Relaxed structures: Pm-3m FeCo(110) on P4/nmm CaHCl(001)

4 cells of FeCo(110) on 3 of CaHCl(001), with [001] along [110]; the film is strained by +1.0% and −4.8% in the plane and +2.1% along its normal. The learned potential PET-MAD placed the film on the substrate, for up to three pairs of terminations. DFT then relaxed up to 6 Å on each side of the interface, with the rest of the substrate held and the rest of the film rigid, and the same atoms of each slab alone.

The interface (18 Ca, 18 Cl, 24 Co, 24 Fe and 18 H atoms), relaxed in r2SCAN+rVV10:
102
Lattice="3.8077 3.8077 0 -7.6155 3.8077 0 0 0 44.8" pbc="T T F"
Cl -5.71 3.813 6.775
Cl -1.903 3.813 6.775
Cl 1.905 3.813 6.775
Ca -3.806 1.907 7.923
Ca 0.002 1.907 7.923
Ca -3.806 5.715 7.923
H -0.001 0.002 9.233
H -1.905 1.907 9.232
H 1.902 1.907 9.232
H -3.809 3.809 9.233
H -0.001 3.809 9.233
H -1.905 5.715 9.232
Ca -5.714 3.811 10.544
Ca -1.906 3.811 10.544
Ca 1.901 3.81 10.544
Cl -3.808 1.904 11.603
Cl 0 1.904 11.603
Cl -3.808 5.712 11.603
Cl -5.712 3.808 13.647
Cl -1.904 3.808 13.647
Cl 1.904 3.808 13.647
Ca -3.808 1.904 14.707
Ca 0 1.904 14.707
Ca -3.808 5.712 14.707
H 0 0 16.029
H -1.904 1.904 16.029
H 1.904 1.904 16.029
H -3.808 3.808 16.029
H 0 3.808 16.029
H -1.904 5.712 16.029
Ca -5.712 3.808 17.351
Ca -1.904 3.808 17.351
Ca 1.904 3.808 17.351
Cl -3.808 1.904 18.411
Cl 0 1.904 18.411
Cl -3.808 5.712 18.411
Cl -5.712 3.808 20.455
Cl -1.904 3.808 20.455
Cl 1.904 3.808 20.455
Ca -3.808 1.904 21.506
Ca 0.001 1.903 21.509
Ca -3.809 5.712 21.51
H 0 0.001 22.833
H -1.905 1.899 22.815
H 1.904 1.904 22.833
H -3.812 3.806 22.814
H 0.005 3.808 22.813
H -1.903 5.716 22.813
Ca -5.709 3.805 24.134
Ca -1.904 3.808 24.116
Ca 1.901 3.811 24.134
Cl -0.03 1.941 25.173
Cl -3.773 5.678 25.171
Cl -0.003 5.709 25.187
Fe -0.416 2.382 27.788
Fe -3.309 5.273 27.792
Co -2.82 2.872 27.977
Fe -5.201 3.36 27.965
Co -7.572 3.827 28.021
Fe 1.478 4.297 27.967
Co -0.901 4.786 27.967
Co -5.671 5.734 28.028
Co -1.38 1.46 29.941
Fe -3.766 1.924 29.932
Co 0.507 3.347 29.941
Fe -1.861 3.829 29.9
Co -4.23 4.31 29.942
Fe -6.622 4.78 29.942
Co -2.343 6.197 29.94
Fe -4.717 6.685 29.943
Fe -0.436 2.403 31.971
Co -2.811 2.877 31.973
Fe -5.194 3.352 31.966
Co -7.573 3.828 31.981
Fe 1.471 4.304 31.966
Co -0.911 4.779 31.974
Fe -3.286 5.254 31.971
Co -5.669 5.732 31.983
Co -1.385 1.449 34.001
Fe -3.765 1.925 34.001
Co 0.518 3.352 34.001
Fe -1.861 3.828 34.001
Co -4.241 4.304 34.001
Fe -6.621 4.78 34.001
Co -2.337 6.208 34.001
Fe -4.717 6.684 34.001
Fe -0.433 2.401 36.043
Co -2.813 2.877 36.043
Fe -5.193 3.352 36.043
Co -7.573 3.828 36.043
Fe 1.47 4.304 36.043
Co -0.909 4.78 36.043
Fe -3.289 5.256 36.043
Co -5.669 5.732 36.043
Co -1.385 1.449 38.084
Fe -3.765 1.925 38.084
Co 0.518 3.352 38.084
Fe -1.861 3.828 38.084
Co -4.241 4.304 38.084
Fe -6.621 4.78 38.084
Co -2.337 6.208 38.084
Fe -4.717 6.684 38.084

The strained slab of Pm-3m FeCo(110) alone (24 Co and 24 Fe atoms), relaxed in r2SCAN+rVV10:
48
Lattice="3.8077 3.8077 0 -7.6155 3.8077 0 0 0 24" pbc="T T F"
Fe -0.431 2.39 6.915
Fe -5.191 3.342 6.915
Fe 1.473 4.293 6.915
Fe -3.287 5.245 6.915
Co -2.811 2.866 7.007
Co -7.571 3.817 7.007
Co -0.907 4.769 7.007
Co -5.667 5.721 7.007
Fe -3.764 1.914 8.944
Fe -1.86 3.818 8.944
Fe -6.62 4.77 8.944
Fe -4.715 6.674 8.944
Co -1.384 1.438 8.961
Co 0.52 3.342 8.961
Co -4.24 4.294 8.961
Co -2.336 6.198 8.961
Fe -0.43 2.388 10.99
Co -2.81 2.864 10.995
Fe -5.189 3.34 10.99
Co -7.569 3.816 10.995
Fe 1.474 4.292 10.99
Co -0.906 4.768 10.995
Fe -3.286 5.244 10.99
Co -5.665 5.72 10.995
Co -1.382 1.437 13.021
Fe -3.762 1.913 13.021
Co 0.522 3.34 13.021
Fe -1.858 3.816 13.021
Co -4.238 4.292 13.021
Fe -6.618 4.768 13.021
Co -2.334 6.196 13.021
Fe -4.714 6.672 13.021
Fe -0.43 2.389 15.062
Co -2.81 2.865 15.062
Fe -5.19 3.34 15.062
Co -7.57 3.816 15.062
Fe 1.474 4.292 15.062
Co -0.906 4.768 15.062
Fe -3.286 5.244 15.062
Co -5.666 5.72 15.062
Co -1.382 1.437 17.104
Fe -3.762 1.913 17.104
Co 0.522 3.34 17.104
Fe -1.858 3.816 17.104
Co -4.238 4.292 17.104
Fe -6.618 4.768 17.104
Co -2.334 6.196 17.104
Fe -4.714 6.672 17.104
